Relaxed point defects in SrAu2SiSe4 (I222)

Each is one defect in a periodic cell, named by the atoms that it adds and removes. Nearby atoms may have rearranged, and its site needn't be the most stable one. Unless it was free, the lattice is the bulk crystal's, which may come from another functional.

Au in place of one Se atom (Au13Se23Si6Sr6, charge -2, atomic moments summing to 0.7 μB), relaxed in r2SCAN+rVV10:
48
Lattice="0 7.6994 8.1856 -9.8646 3.8497 4.0928 3.2882 -11.549 4.0928" pbc="T T T"
Se -1.92 1.196 2.764
Au -0.057 -6.261 3.85
Au 0.003 -1.46 4.044
Au -6.546 1.607 4.036
Sr -3.16 -3.953 4.113
Si -3.263 -0.041 4.057
Au -0.037 2.683 4.483
Sr -9.641 4.053 4.856
Se -4.499 1.405 5.364
Se 1.652 -5.958 5.516
Se -1.989 -1.336 5.457
Se -5.39 -2.422 6.731
Se -1.481 -5.207 6.809
Se 1.212 -2.548 6.838
Se -7.741 2.488 6.918
Se -5.653 5.448 6.905
Se -1.047 2.335 6.989
Sr 0.195 -7.653 7.755
Au -3.825 -5.272 7.875
Au -3.391 5.464 7.94
Si -5.939 -4.317 7.989
Au -3.323 2.542 7.953
Si -0.091 -3.949 8.13
Au -3.355 -2.347 8.123
Si -6.655 3.963 8.329
Si 0.007 3.962 8.262
Sr -6.434 0.004 8.453
Sr 0.375 -0.079 8.659
Sr -6.891 7.656 8.764
Se 1.177 -5.233 9.515
Se -1.343 -2.616 9.514
Se -5.188 2.685 9.542
Se -1.494 5.155 9.512
Se -8.067 4.9 9.817
Au -6.48 -4.057 10.214
Se -2.05 1.211 10.643
Se 2.326 -1.646 10.842
Se -4.517 -1.529 10.885
Se -4.535 6.278 10.903
Se -8.72 9.396 11.087
Si -3.173 -0.155 12.095
Au 0.28 -1.479 12.163
Au -6.558 1.019 12.155
Au -6.638 6.354 12.164
Au -6.596 -2.233 12.351
Se -1.805 -1.369 13.488
Se -4.498 1.071 13.485
Se -8.473 6.669 13.764

Au in place of one Sr atom (Au13Se24Si6Sr5, charge -1), relaxed in r2SCAN+rVV10:
48
Lattice="0 7.6994 8.1856 -9.8646 3.8497 4.0928 3.2882 -11.549 4.0928" pbc="T T T"
Se -2.167 1.541 2.952
Au 0.101 -6.427 3.974
Au -0.016 -1.491 3.973
Au 0.024 1.411 4.053
Au -6.527 1.508 4.127
Si -3.317 0.031 4.2
Sr -3.369 -3.918 4.303
Sr -3.686 3.875 4.358
Se 1.979 -6.665 5.507
Se -1.959 -1.318 5.466
Se -4.675 1.131 5.69
Se -1.238 -5.17 6.649
Se -1.254 2.827 6.61
Se 1.345 -2.465 6.733
Se -5.489 -2.714 6.795
Se -7.693 2.288 6.942
Se -5.385 5.203 6.933
Sr -0.177 0.123 7.843
Si 0.018 -3.815 8.035
Au -3.367 -2.42 7.998
Si 0.083 4.078 8.005
Au -3.191 -5.319 8.141
Au -3.168 2.582 8.112
Au -3.321 5.498 8.201
Au -1.206 7.628 8.224
Si -6.49 -4.129 8.338
Si -6.526 3.71 8.282
Sr -6.801 7.676 8.366
Sr -6.464 -0.171 8.481
Se -1.295 -2.453 9.349
Se 1.239 -5.177 9.386
Se 1.162 2.604 9.41
Se -1.171 5.455 9.426
Se -5.101 2.536 9.647
Se -7.892 4.992 9.624
Se -5.074 -5.211 9.729
Se -4.481 -1.379 10.815
Se -1.969 1.371 10.848
Se -8.462 9.24 10.815
Se 2.262 -1.801 11.05
Se -4.493 6.33 10.98
Au 0.044 -1.669 12.125
Au -6.573 -1.47 12.121
Si -3.221 -0.015 12.194
Au -6.509 1.438 12.227
Au -6.627 6.294 12.194
Se -1.93 -1.355 13.537
Se -4.531 1.154 13.645
